Relaxed crystal structures

La5As4S (Immm), relaxed in r2SCAN:
{"group": "Immm", "cell": {"a": 4.346, "b": 6.141, "c": 21.691}, "sites": [["La", "2a", 0, 0, 0], ["La", "4i", 0, 0, 0.2004], ["La", "4i", 0, 0, 0.3999], ["As", "4j", 0.5, 0, 0.0986], ["As", "4j", 0.5, 0, 0.3021], ["S", "2d", 0.5, 0, 0.5]]}

Cu3AsSe4 (I-42m), relaxed in r2SCAN:
{"group": "I-42m", "cell": {"a": 5.566, "c": 11.049}, "sites": [["Cu", "2a", 0, 0, 0], ["Cu", "4d", 0, 0.5, 0.25], ["As", "2b", 0, 0, 0.5], ["Se", "8i", 0.2462, 0.2462, 0.1289]]}

Sc3AsS2 (P-3m1), relaxed in r2SCAN:
{"group": "P-3m1", "cell": {"a": 3.751, "c": 9.17}, "sites": [["As", "1a", 0, 0, 0], ["Sc", "2d", "1/3", "2/3", 0.1711], ["S", "2d", "1/3", "2/3", 0.662], ["Sc", "1b", 0, 0, 0.5]]}

Cu3Pt3S8 (R-3m), relaxed in r2SCAN:
{"group": "R-3m", "cell": {"a": 7.082, "c": 17.467}, "sites": [["Cu", "3a", 0, 0, 0], ["Cu", "6c", 0, 0, 0.4141], ["Pt", "9d", 0.5, 0, 0.5], ["S", "6c", 0, 0, 0.2375], ["S", "18h", 0.1536, 0.8464, 0.0886]]}

La5As4S (I4/m), relaxed in r2SCAN:
{"group": "I4/m", "cell": {"a": 9.709, "c": 6.14}, "sites": [["S", "2a", 0, 0, 0], ["As", "8h", 0.2014, 0.4008, 0], ["La", "2b", 0, 0, 0.5], ["La", "8h", 0.3, 0.1, 0]]}
